Relaxed surfaces of In3Al3SiS8 (P4222)

Miller indices refer to the conventional cell with roughly a = 7.8 Å, c = 11.6 Å. A slab's termination, or an adsorbate's site, needn't be the most stable one. Unless it was free, the lattice is the bulk crystal's, which may come from another functional.

A (110) slab (12 Al, 12 In, 32 S and 4 Si atoms), relaxed in r2SCAN+rVV10 with the first 14 atoms held:
60
Lattice="11.0355 0 0 0 11.5777 0 0 0 25.3755" pbc="T T F"
S 8.287 1.348 11.593
S 2.749 4.441 11.593
S 8.274 7.252 11.648
S 2.762 10.114 11.648
In 5.518 1.446 12.688
In 0 2.894 12.688
In 5.518 4.343 12.688
In 5.518 7.235 12.688
In 0 8.683 12.688
In 5.518 10.132 12.688
S 2.762 7.252 13.728
S 8.274 10.114 13.728
S 2.749 1.348 13.783
S 8.287 4.441 13.783
In 5.518 8.683 7.503
In 0.148 0.116 7.558
In 10.888 5.673 7.558
S 8.248 7.23 8.207
S 2.788 10.136 8.207
S 8.274 1.289 8.251
S 2.762 4.5 8.251
Si 8.289 0.007 9.925
S 1.094 1.463 9.882
Al 2.821 2.915 9.87
Al 8.215 2.874 9.87
S 9.941 4.325 9.882
Si 2.747 5.782 9.925
S 1.073 7.128 9.919
S 4.398 7.182 9.925
Al 2.7 8.716 9.92
Al 8.336 8.651 9.92
S 6.638 10.185 9.925
S 9.963 10.239 9.919
Al 2.84 0.016 9.96
S 4.526 1.481 9.963
S 6.51 4.308 9.963
Al 8.196 5.773 9.96
Al 2.751 5.794 15.44
Si 8.239 5.812 15.43
S 6.605 7.174 15.442
S 4.431 10.193 15.442
Si 2.796 11.554 15.43
Al 8.285 11.572 15.44
S 6.588 1.506 15.472
S 10.017 1.454 15.462
Al 2.695 2.863 15.478
Al 8.34 2.926 15.478
S 1.018 4.335 15.462
S 4.448 4.283 15.472
S 9.93 7.132 15.458
Al 2.758 8.651 15.492
Al 8.278 8.716 15.492
S 1.105 10.234 15.458
S 2.796 1.299 17.109
S 8.239 4.49 17.109
S 2.689 7.205 17.182
S 8.346 10.161 17.182
In 5.518 2.894 17.786
In 0.173 5.87 17.844
In 10.863 11.496 17.844

A (100) slab (12 Al, 12 In, 32 S and 4 Si atoms), relaxed in r2SCAN+rVV10 with the first 22 atoms held:
60
Lattice="7.8033 0 0 0 11.5777 0 0 0 28.4759" pbc="T T F"
Al 3.902 0 12.289
In 0 1.446 12.289
Al 3.902 2.887 12.289
In 0 4.343 12.289
Si 3.902 5.789 12.289
In 0 7.235 12.289
Al 3.902 8.691 12.289
In 0 10.132 12.289
S 2.684 1.464 13.503
S 5.071 4.441 13.473
S 2.732 7.137 13.473
S 5.119 10.114 13.503
S 6.62 1.348 15.022
S 1.213 4.325 14.973
S 6.59 7.252 14.973
S 1.184 10.23 15.022
Si 0 0 16.191
Al 0 2.902 16.191
In 3.902 2.894 16.191
Al 0 5.789 16.191
Al 0 8.676 16.191
In 3.902 8.683 16.191
S 1.268 4.328 7.317
S 6.535 7.25 7.317
S 6.648 1.332 7.359
S 1.156 10.246 7.359
In 4.041 2.968 8.44
Al 0 5.789 8.428
In 3.762 8.61 8.44
Si 0 0 8.52
Al 0.045 2.901 8.459
Al 7.759 8.677 8.459
S 1.198 1.358 9.714
S 6.593 4.316 9.711
S 1.21 7.262 9.711
S 6.605 10.22 9.714
S 5.123 1.467 11.093
S 2.732 4.439 11.117
S 5.072 7.138 11.117
S 2.681 10.111 11.093
S 1.167 1.354 17.408
S 6.594 4.33 17.446
S 1.209 7.247 17.446
S 6.636 10.224 17.408
S 5.137 1.471 18.842
S 2.734 4.422 18.832
S 5.069 7.156 18.832
S 2.667 10.107 18.842
In 7.635 4.344 19.931
In 0.168 7.233 19.931
Al 3.902 0 20.013
In 0.179 1.444 20.016
Al 3.905 2.889 20.047
Si 3.902 5.789 19.982
Al 3.898 8.689 20.047
In 7.624 10.134 20.016
S 2.665 1.458 21.23
S 5.078 4.471 21.189
S 2.725 7.106 21.189
S 5.139 10.12 21.23

A (212) slab (24 Al, 24 In, 64 S and 8 Si atoms), relaxed in r2SCAN+rVV10 with the first 52 atoms held:
120
Lattice="13.9619 0 0 -4.3612 16.8949 0 0 0 25.5508" pbc="T T F"
S 7.131 7.364 10.455
S 2.595 11.651 10.519
S 7.884 3.284 10.713
S 3.348 7.508 10.803
S -1.208 11.744 10.821
S 8.261 16.016 10.821
In 4.04 4.647 10.91
In 8.841 13.095 10.91
S 4.704 1.778 11
S 0.153 6.004 11.015
S 4.83 14.415 11.004
S 9.584 10.216 11.101
S 0.895 1.858 11.317
S 10.326 6.151 11.369
S 5.775 10.384 11.381
S 1.288 14.58 11.403
Al 2.845 0.735 11.661
In 9.82 0.733 11.657
Al 12.22 4.957 11.657
In 0.659 9.18 11.657
Al 7.633 9.179 11.653
Si 3.059 13.404 11.657
In 6.439 5.266 12.403
In -2.723 13.714 12.403
Al 0.652 5.575 13.147
Al 5.239 1.353 13.151
Si 10.04 9.8 13.151
Al 5.465 14.025 13.155
S 7.131 0.156 13.444
S -2.143 8.633 13.388
S 7.326 12.822 13.422
S 2.595 4.443 13.507
S 3.523 12.971 13.702
S 3.348 0.3 13.791
S 12.754 4.536 13.81
S 8.261 8.807 13.81
In 8.841 5.886 13.899
In -0.321 14.334 13.899
S 4.83 7.206 13.992
S 0.343 11.465 13.988
S 9.753 15.691 14.004
S 9.584 3.007 14.09
S 10.496 11.544 14.306
S 5.775 3.176 14.37
S 1.288 7.372 14.392
S 5.965 15.838 14.358
In 0.659 1.972 14.646
Al 7.633 1.97 14.642
Si 3.059 6.196 14.646
Al -1.516 10.421 14.649
In 5.459 10.42 14.646
Al 7.859 14.643 14.646
S -2.345 10.249 7.443
S 2.994 2.001 7.478
S 2.096 6.089 7.531
S 3.225 14.282 7.545
S 7.044 14.474 7.533
S 6.97 1.827 7.582
S 7.825 10.384 7.646
Al 9.748 11.331 7.622
S -1.521 5.992 7.694
Al 4.972 2.681 7.829
S 9.152 4.66 7.939
Si 0.25 6.909 8.035
S 4.443 9.207 8.032
S 0.181 13.042 7.975
Al 5.064 15.347 7.952
S 13.797 0.621 8.123
S 5.604 4.738 8.404
S 10.324 13.306 8.369
In 0.832 15.813 8.368
S 0.609 8.877 8.52
In 4.234 12.075 8.477
S 9.942 0.487 8.568
Si 7.447 3.628 8.63
In 9.621 7.979 8.627
Al -1.741 12.077 8.627
In -0.581 3.646 8.653
Al 2.735 7.981 8.709
Al 7.579 16.349 8.665
In 2.128 3.636 9.19
In 6.877 12.137 9.254
Si 0.411 0.125 10.126
Al 9.745 4.421 10.092
Al 5.216 8.599 10.116
Al 0.615 12.789 10.134
S 11.614 3.127 10.408
S -2.157 15.874 10.356
In 11.181 6.641 15.532
In 2.063 14.992 15.493
Si 9.966 2.601 16.157
Al 5.42 6.905 16.171
Al 0.814 11.06 16.176
Al -3.751 15.351 16.163
S 11.766 1.416 16.344
S 7.288 5.671 16.448
S 2.709 9.801 16.406
S -1.761 14.248 16.509
S 3.493 5.846 16.716
S 8.192 1.661 16.823
S -1.084 10.045 16.801
S 8.373 14.339 16.843
In 4.674 15.227 16.81
In -0.17 6.828 16.899
S 5.341 12.564 16.866
Al 12.51 3.421 16.992
Si -1.231 16.197 17.02
S 0.512 4.135 17.133
Al 7.92 7.687 17.129
Al 3.379 11.803 17.081
S 1.364 0.34 17.278
In 5.372 3.138 17.284
S 10.51 4.326 17.307
S 6.022 8.754 17.276
S 0.635 16.847 17.289
S 9.936 8.296 17.403
S 1.47 12.83 17.408
In 10.189 11.056 17.539
In 2.21 7.89 18.519
In 6.999 16.168 18.548

A (211) slab (24 Al, 24 In, 64 S and 8 Si atoms), relaxed in r2SCAN+rVV10 with the first 51 atoms held:
120
Lattice="13.9619 0 0 -5.2394 15.1121 0 0 0 28.4363" pbc="T T F"
S 11.053 8.347 11.459
S 7.27 8.025 11.654
Al 9.387 2.64 11.766
S 8.752 4.826 11.83
In -0.22 10.2 11.764
Al 6.768 10.196 11.766
S 5.21 4.455 12.054
In 3.601 1.951 12.182
S -3.084 14.464 12.367
S 7.075 14.179 12.504
Al 11.781 1.259 12.599
Al 9.162 8.815 12.599
S 8.626 11.006 12.7
S 4.817 10.704 12.826
In 6 0.566 13.017
S 1.779 5.636 13.151
S -1.779 5.245 13.386
Al -2.406 7.433 13.432
In 4.581 7.429 13.435
Al -5.026 14.989 13.432
S -0.287 2.049 13.539
S 9.887 1.721 13.737
In 3.162 14.292 13.853
S 1.647 11.768 13.958
S -2.156 11.514 14.146
Si 0 6.044 14.27
Si -2.62 13.6 14.27
S -0.456 8.133 14.375
S 9.697 7.881 14.584
In 5.56 12.908 14.687
S 6.692 2.806 14.801
S 2.908 2.483 14.995
Al 2.406 4.655 15.107
In 9.381 4.659 15.105
Al -0.213 12.211 15.107
S -0.849 14.396 15.172
S -4.391 14.026 15.395
In 7.962 11.521 15.523
S 6.517 8.923 15.708
S 2.714 8.638 15.845
Al 4.8 3.273 15.94
Al 2.181 10.829 15.94
S 4.265 5.464 16.041
S 0.456 5.162 16.167
In 10.361 10.137 16.358
S 11.38 0.094 16.492
S 2.582 14.816 16.728
In 0.22 1.888 16.776
Al 7.194 1.892 16.774
Al 4.575 9.448 16.774
S 4.075 11.62 16.881
In 2.923 10.371 7.021
S 1.686 7.858 7.311
S -2.171 7.641 7.552
In 5.413 8.824 8.098
S 1.513 13.906 8.11
Si -2.676 9.529 8.279
S -2.347 13.674 8.258
Al -0.161 8.293 8.449
In 8.926 0.631 8.491
S 9.43 10.189 8.517
S -0.873 10.476 8.664
Al 2.39 0.587 8.886
S 6.539 4.854 9.019
In 7.963 7.581 8.969
S 2.663 4.649 9.125
Al -0.42 14.373 9.2
Al 2.184 6.84 9.287
S 4.33 1.475 9.389
S 0.426 1.182 9.457
In 10.412 6.194 9.794
S 6.09 11.094 9.774
Al 4.564 5.339 10.037
S 2.556 10.754 10.024
In 8.974 13.239 10.026
Al 1.927 12.95 10.078
S 4.132 7.555 10.211
S 0.297 7.333 10.415
S 11.223 2.201 10.607
In -1.187 4.677 10.643
S 7.447 1.934 10.816
Si 6.975 4.047 10.921
Si 4.336 11.541 10.91
S 3.905 13.645 10.988
In 1.188 3.114 11.118
S 0.072 13.405 11.204
In -1.352 8.645 17.075
S 0.3 11.339 17.096
S 11.283 6.247 17.305
S 7.486 5.957 17.52
Si 9.611 0.491 17.627
Si 6.996 8.04 17.615
S 9.163 2.601 17.685
S 5.386 2.405 17.933
S -2.933 12.327 18.143
In 2.985 5.827 18.287
In 0.991 7.75 18.278
In -0.607 14.223 18.301
S 7.272 12.135 18.361
Al 9.416 6.722 18.473
S 8.751 8.883 18.501
Al 6.829 14.351 18.491
S 5.201 8.408 18.709
S 2.379 3.514 19.058
S 12.452 3.121 19.188
S -0.001 0.001 19.312
Al 11.79 5.264 19.31
Al 9.18 12.929 19.375
S 4.835 14.788 19.52
Al 0.375 4.119 19.583
In 4.801 11.639 19.807
In 7.669 3.831 19.975
S -1.738 9.339 20.032
S 1.873 9.518 20.023
S -0.241 6.143 20.199
Al -2.48 11.52 20.208
Si 0.054 10.355 20.258
S 9.887 5.717 20.398
S -0.363 12.246 20.912
S 9.719 12.044 21.339

A (312) slab (30 Al, 30 In, 80 S and 10 Si atoms), relaxed in r2SCAN+rVV10 with the first 54 atoms held:
150
Lattice="15.9946 0 0 0.7666 19.4171 0 0 0 26.0018" pbc="T T F"
S 10.411 14.049 10.883
S 12.646 1.104 11.033
S 13.123 10.902 11.038
In 6.951 8.587 11.306
In 7.334 18.296 11.306
S 0.921 6.383 11.497
S 1.229 16.05 11.594
S 3.465 3.105 11.743
S 3.97 12.839 11.71
Al 5.711 2.911 11.874
Al 13.708 2.911 11.874
In 13.899 7.765 11.874
Si 6.094 12.619 11.874
Si 14.091 12.619 11.874
In 14.283 17.473 11.874
S 15.953 2.719 12.01
S 16.214 12.388 12.022
S 2.965 9.185 12.157
S 3.255 18.867 12.243
In 4.854 6.943 12.442
In 5.237 16.651 12.442
S 6.768 4.72 12.714
S 7.076 14.324 12.719
S 9.345 1.386 12.94
S 9.774 11.186 12.861
Al 3.621 1.272 13.006
Al 11.618 1.272 13.006
Al 3.993 10.972 13.012
Al 11.991 10.972 13.012
S 6.266 10.869 13.096
S 5.837 1.054 13.153
S 8.839 7.527 13.303
S 9.316 17.325 13.308
In 2.76 5.301 13.576
In 3.144 15.009 13.576
S 13.109 12.806 13.767
S 12.65 3.055 13.864
S 15.653 9.527 14.013
S 16.158 19.261 13.98
In 9.709 4.479 14.144
Al 1.904 9.333 14.144
Al 9.901 9.333 14.144
In 10.092 14.187 14.144
Si 2.287 19.041 14.144
Si 10.284 19.041 14.144
S 12.146 9.142 14.28
S 12.407 18.81 14.292
S 15.153 15.607 14.427
S 14.676 5.872 14.513
In 0.663 3.656 14.712
In 1.047 13.365 14.712
S 2.503 1.329 14.989
S 2.961 11.142 14.983
S 5.967 17.608 15.131
S 11.693 9.818 7.288
S 12.657 19.374 7.264
S 14.914 11.896 7.611
S 11.755 15.576 7.673
S 10.972 6.084 7.804
Al 13.826 10.043 7.845
S 15.041 1.568 8.024
In 12.978 3.754 8.039
Si 14.598 19.412 8.029
S 2.389 17.818 8.346
In 12.985 13.329 8.356
Al 12.039 7.944 8.501
S 1.818 8.054 8.467
Al 12.668 17.447 8.516
S 0.983 4.564 8.704
S 14.277 8.059 8.665
S 1.337 14.133 8.739
S 14.941 17.509 8.779
Al 4.454 17.715 9.028
Al 3.917 8.127 9.133
In 10.791 2.079 9.198
In 10.924 11.725 9.209
S 5.284 9.72 9.256
S 4.903 0.007 9.377
In 2.191 1.347 9.419
In 2.494 11.308 9.393
S 8.201 16.169 9.417
S 7.873 6.501 9.485
Si 1.909 6.237 9.586
Al 2.353 15.936 9.592
Al 10.425 15.882 9.596
Si 9.99 6.269 9.686
S 4.064 6.02 9.813
S 6.841 2.802 9.909
S 4.617 15.689 9.857
S 7.084 12.475 9.992
In 8.515 0.672 10.319
S 11.5 17.678 10.389
S 13.637 4.745 10.523
S 10.965 7.98 10.528
In 8.914 10.317 10.464
S 13.965 14.373 10.616
Al 15.891 4.515 10.678
Al 16.3 14.239 10.676
Al 8.185 14.345 10.704
Al 7.834 4.616 10.754
S 10.117 4.498 10.897
S 5.557 7.805 15.23
Al 7.822 7.623 15.297
Al 15.776 7.707 15.292
Al 8.192 17.325 15.287
Al 16.183 17.39 15.284
S 2.463 17.322 15.414
S 2.018 7.49 15.465
S 4.755 4.303 15.564
S 5.025 13.972 15.638
In 14.729 1.927 16.022
In 15.058 11.698 16.003
S 9.338 19.173 16.052
In 5.604 1.075 16.202
S 11.606 6.274 16.216
S 8.875 9.414 16.154
In 5.928 11.229 16.237
S 11.883 15.98 16.226
Si 5.745 6.017 16.41
Si 13.752 6.066 16.435
Al 6.122 15.787 16.524
Al 14.149 15.75 16.455
S 7.847 5.769 16.571
S 10.751 12.311 16.562
S 8.352 15.543 16.564
In 12.602 10.354 16.777
In 12.236 0.621 16.878
S 10.357 2.598 16.878
Al 11.748 4.166 16.943
Al 12.066 13.918 17.002
S 14.724 7.723 17.304
S 15.21 17.532 17.287
S 1.474 4.545 17.459
S 1.739 14.165 17.501
Al 3.734 4.328 17.597
S 13.848 4.291 17.637
S 14.132 13.879 17.728
Al 4.048 14.186 17.656
S 0.182 1.003 18.146
In 10.618 8.455 18.135
S 0.73 10.738 18.099
Si 2.09 12.203 18.102
In 11.053 17.978 18.102
Al 1.737 2.46 18.175
S 4.791 6.182 18.313
In 1.949 7.535 18.357
S 5.034 15.943 18.472
In 1.9 17.798 18.569
S 3.843 2.383 18.706
S 4.04 12.124 18.751

A (312) slab (30 Al, 30 In, 80 S and 10 Si atoms), relaxed in r2SCAN+rVV10 with the first 54 atoms held:
150
Lattice="15.9946 0 0 0.7666 19.4171 0 0 0 26.0018" pbc="T T F"
S 10.411 14.049 10.883
S 12.646 1.104 11.033
S 13.123 10.902 11.038
In 6.951 8.587 11.306
In 7.334 18.296 11.306
S 0.921 6.383 11.497
S 1.229 16.05 11.594
S 3.465 3.105 11.743
S 3.97 12.839 11.71
Al 5.711 2.911 11.874
Al 13.708 2.911 11.874
In 13.899 7.765 11.874
Si 6.094 12.619 11.874
Si 14.091 12.619 11.874
In 14.283 17.473 11.874
S 15.953 2.719 12.01
S 16.214 12.388 12.022
S 2.965 9.185 12.157
S 3.255 18.867 12.243
In 4.854 6.943 12.442
In 5.237 16.651 12.442
S 6.768 4.72 12.714
S 7.076 14.324 12.719
S 9.345 1.386 12.94
S 9.774 11.186 12.861
Al 3.621 1.272 13.006
Al 11.618 1.272 13.006
Al 3.993 10.972 13.012
Al 11.991 10.972 13.012
S 6.266 10.869 13.096
S 5.837 1.054 13.153
S 8.839 7.527 13.303
S 9.316 17.325 13.308
In 2.76 5.301 13.576
In 3.144 15.009 13.576
S 13.109 12.806 13.767
S 12.65 3.055 13.864
S 15.653 9.527 14.013
S 16.158 19.261 13.98
In 9.709 4.479 14.144
Al 1.904 9.333 14.144
Al 9.901 9.333 14.144
In 10.092 14.187 14.144
Si 2.287 19.041 14.144
Si 10.284 19.041 14.144
S 12.146 9.142 14.28
S 12.407 18.81 14.292
S 15.153 15.607 14.427
S 14.676 5.872 14.513
In 0.663 3.656 14.712
In 1.047 13.365 14.712
S 2.503 1.329 14.989
S 2.961 11.142 14.983
S 5.967 17.608 15.131
S 11.692 9.818 7.292
S 12.679 19.358 7.261
S 14.915 11.893 7.623
S 11.753 15.57 7.672
S 10.955 6.089 7.814
Al 13.825 10.039 7.852
S 15.068 1.533 8.041
In 13.049 3.797 7.95
Si 14.615 19.389 8.04
S 2.392 17.817 8.347
In 12.981 13.327 8.355
Al 12.032 7.941 8.505
S 1.82 8.051 8.465
Al 12.672 17.439 8.516
S 0.976 4.566 8.705
S 14.271 8.053 8.669
S 1.337 14.133 8.739
S 14.942 17.483 8.796
Al 4.456 17.714 9.031
Al 3.919 8.121 9.129
In 10.82 2.129 9.167
In 10.923 11.723 9.206
S 5.289 9.713 9.253
S 4.908 0.002 9.381
In 2.196 1.357 9.405
In 2.503 11.319 9.373
S 8.199 16.165 9.414
S 7.865 6.505 9.494
Si 1.907 6.235 9.586
Al 2.354 15.936 9.592
Al 10.424 15.88 9.594
Si 9.984 6.275 9.697
S 4.063 6.016 9.816
S 6.838 2.8 9.911
S 4.616 15.687 9.861
S 7.082 12.474 9.993
In 8.544 0.663 10.296
S 11.504 17.67 10.391
S 13.631 4.742 10.525
S 10.962 7.987 10.536
In 8.917 10.312 10.462
S 13.964 14.372 10.616
Al 15.879 4.518 10.678
Al 16.298 14.24 10.676
Al 8.185 14.344 10.703
Al 7.829 4.613 10.752
S 10.11 4.507 10.913
S 5.556 7.804 15.234
Al 7.821 7.619 15.296
Al 15.775 7.707 15.294
Al 8.192 17.323 15.287
Al 16.181 17.391 15.285
S 2.46 17.322 15.416
S 2.016 7.49 15.467
S 4.753 4.302 15.566
S 5.026 13.97 15.637
In 14.747 1.927 16.02
In 15.071 11.696 15.995
S 9.339 19.17 16.054
In 5.61 1.077 16.192
S 11.605 6.267 16.212
S 8.876 9.41 16.156
In 5.932 11.229 16.231
S 11.884 15.971 16.229
Si 5.743 6.016 16.413
Si 13.752 6.062 16.434
Al 14.151 15.743 16.454
Al 6.121 15.787 16.523
S 7.846 5.768 16.575
S 10.753 12.3 16.573
S 8.351 15.544 16.568
In 12.617 10.363 16.759
In 12.252 0.639 16.857
S 10.363 2.585 16.888
Al 11.75 4.159 16.935
Al 12.068 13.909 17.005
S 14.718 7.722 17.304
S 15.206 17.527 17.289
S 1.472 4.541 17.46
S 1.738 14.158 17.495
Al 3.733 4.324 17.599
S 13.848 4.286 17.635
S 14.136 13.869 17.725
Al 4.047 14.181 17.653
S 0.179 1 18.147
In 10.638 8.464 18.113
S 0.727 10.733 18.091
Si 2.089 12.196 18.095
In 11.086 17.989 18.082
Al 1.736 2.457 18.176
S 4.788 6.179 18.317
In 1.954 7.531 18.358
S 5.031 15.939 18.471
In 1.909 17.794 18.562
S 3.841 2.379 18.707
S 4.037 12.118 18.749

A (101) slab (12 Al, 12 In, 32 S and 4 Si atoms), relaxed in r2SCAN+rVV10 with the first 23 atoms held:
60
Lattice="7.8033 0 0 0 13.9619 0 0 0 26.7016" pbc="T T F"
In 0 6.439 11.442
S 1.184 2.595 12.146
S 2.732 9.584 12.134
Al 0 0.652 12.247
Al 3.902 7.633 12.247
In 3.902 0.659 12.251
S 2.684 5.775 12.458
S 1.213 12.754 12.461
In 0 8.841 13.061
S 5.071 11.819 13.641
S 6.62 4.83 13.653
Si 0 3.059 13.869
Si 3.902 10.04 13.869
S 6.62 1.288 14.085
S 5.071 8.261 14.097
In 0 11.239 14.677
S 2.684 0.343 15.28
S 1.213 7.326 15.277
Al 0 5.465 15.491
In 3.902 5.459 15.487
Al 3.902 12.446 15.491
S 1.184 3.523 15.592
S 2.732 10.496 15.604
S 5.08 1.982 7.219
S 6.394 9.071 7.186
S 4.918 12.359 7.338
S 6.796 5.439 7.352
Si 7.25 7.314 7.846
Si 4.324 0.177 7.941
In 7.788 1.538 8.363
S 1.154 11.681 8.689
S 2.703 4.618 8.763
Al 7.703 9.877 8.902
Al 3.911 2.784 9.031
In 3.864 10.15 9.049
S 1.049 7.876 9.067
S 2.857 0.731 9.319
In 0.067 4.237 9.639
S 6.613 0.124 10.404
S 5.102 7.086 10.432
Al 3.888 5.186 10.624
Al 0.059 12.176 10.583
S 5.133 3.308 10.809
S 6.552 10.347 10.771
In 0.173 13.429 16.459
S 5.094 2.8 16.839
S 6.593 9.746 16.902
Al 3.903 0.88 17.114
Al 0.058 7.858 17.15
S 5.096 12.947 17.328
S 6.642 5.965 17.353
In 0.026 2.022 17.776
Al 3.55 3.428 18.276
Al 0.327 10.353 18.343
S 2.734 5.383 18.45
S 1.272 12.246 18.638
In 3.698 10.618 18.791
S 2.701 1.521 18.926
S 1.24 8.483 18.968
In 0.335 4.615 19.29

A (312) slab (30 Al, 30 In, 80 S and 10 Si atoms), relaxed in r2SCAN+rVV10 with the first 74 atoms held:
150
Lattice="15.9946 0 0 0.7666 19.4171 0 0 0 28.2718" pbc="T T F"
S 0.921 6.383 11.497
S 1.229 16.05 11.594
S 3.465 3.105 11.743
S 3.97 12.839 11.71
Al 5.711 2.911 11.874
Al 13.708 2.911 11.874
In 13.899 7.765 11.874
Si 6.094 12.619 11.874
Si 14.091 12.619 11.874
In 14.283 17.473 11.874
S 15.953 2.719 12.01
S 16.214 12.388 12.022
S 2.965 9.185 12.157
S 3.255 18.867 12.243
In 4.854 6.943 12.442
In 5.237 16.651 12.442
S 6.768 4.72 12.714
S 7.076 14.324 12.719
S 9.345 1.386 12.94
S 9.774 11.186 12.861
Al 3.621 1.272 13.006
Al 11.618 1.272 13.006
Al 3.993 10.972 13.012
Al 11.991 10.972 13.012
S 6.266 10.869 13.096
S 5.837 1.054 13.153
S 8.839 7.527 13.303
S 9.316 17.325 13.308
In 2.76 5.301 13.576
In 3.144 15.009 13.576
S 13.109 12.806 13.767
S 12.65 3.055 13.864
S 15.653 9.527 14.013
S 16.158 19.261 13.98
In 9.709 4.479 14.144
Al 1.904 9.333 14.144
Al 9.901 9.333 14.144
In 10.092 14.187 14.144
Si 2.287 19.041 14.144
Si 10.284 19.041 14.144
S 12.146 9.142 14.28
S 12.407 18.81 14.292
S 15.153 15.607 14.427
S 14.676 5.872 14.513
In 0.663 3.656 14.712
In 1.047 13.365 14.712
S 2.503 1.329 14.989
S 2.961 11.142 14.983
S 5.967 17.608 15.131
S 5.538 7.808 15.21
Al 7.811 7.694 15.276
Al 15.808 7.694 15.276
Al 8.184 17.394 15.282
Al 16.181 17.394 15.282
S 2.03 7.477 15.423
S 2.459 17.291 15.366
S 4.742 4.33 15.578
S 5.032 13.949 15.573
In 14.565 2.014 15.846
In 14.948 11.723 15.846
S 9.302 19.228 16.037
S 8.843 9.477 16.134
S 11.584 6.266 16.25
S 11.846 15.95 16.283
In 5.519 1.192 16.414
Si 5.711 6.047 16.414
Si 13.708 6.047 16.414
In 5.902 10.901 16.414
Al 6.094 15.755 16.414
Al 14.091 15.755 16.414
S 8.339 15.564 16.55
S 7.834 5.815 16.562
S 10.579 2.612 16.697
S 10.869 12.294 16.783
S 12.82 19.378 7.365
S 11.411 15.616 7.548
In 13.507 13.589 7.754
Al 12.15 17.547 8.227
S 2.126 17.774 8.36
S 1.222 14.021 8.791
Al 4.222 17.707 8.923
In 11.179 11.999 9.092
S 4.706 0.005 9.207
In 10.802 1.009 9.263
S 8.093 16.12 9.408
S 7.901 6.443 9.495
In 2.072 1.363 9.622
Al 10.315 15.83 9.555
Al 2.265 15.872 9.572
In 2.14 11.387 9.691
S 4.527 15.694 9.724
S 6.836 2.796 9.879
S 7.015 12.435 9.971
S 11.104 7.955 10.104
Si 9.866 6.409 10.193
In 9.12 10.271 10.305
S 11.467 17.627 10.333
In 8.272 0.685 10.49
S 13.574 4.72 10.557
S 13.914 14.369 10.64
Al 8.119 14.284 10.682
Al 16.192 14.282 10.746
Al 7.862 4.554 10.784
S 10.152 4.498 10.95
S 10.364 13.997 10.853
S 13.09 10.939 10.999
In 7.038 18.231 11.028
S 12.716 1.027 11.056
Al 15.666 4.745 11.187
In 7.052 8.57 11.443
In 12.401 0.597 16.9
In 12.837 9.944 16.959
S 14.727 7.718 17.272
S 15.199 17.545 17.267
S 1.46 4.61 17.419
S 1.787 14.14 17.447
Al 3.697 4.334 17.602
S 13.882 4.297 17.617
Al 11.609 4.409 17.629
Al 4.095 14.091 17.615
Al 11.996 14.149 17.599
S 14.184 13.922 17.738
S 0.421 1.004 17.844
S 0.706 10.725 18.028
Si 2.078 12.157 18.054
S 4.76 6.23 18.297
In 10.48 8.212 18.265
Si 9.503 12.887 18.259
In 1.873 7.361 18.439
S 5.098 15.85 18.419
In 11.577 18.289 18.385
S 7.247 2.806 18.537
In 2.157 17.701 18.518
S 7.673 12.251 18.611
In 9.136 17.005 18.601
S 3.808 2.46 18.749
Al 9.496 2.821 18.733
S 4.032 12.063 18.724
Al 1.596 2.759 18.772
S 7.143 18.459 19.065
Al 7.595 0.811 19.301
S 10.528 14.312 19.387
S 10.535 4.604 19.52
S 13.198 1.216 19.722
S 9.696 0.861 19.95
Al 15.499 1.235 19.906
S 12.972 17.197 20.322
Si 14.333 18.676 20.316
S 0.585 2.904 20.742
S 16.26 18.586 21.002
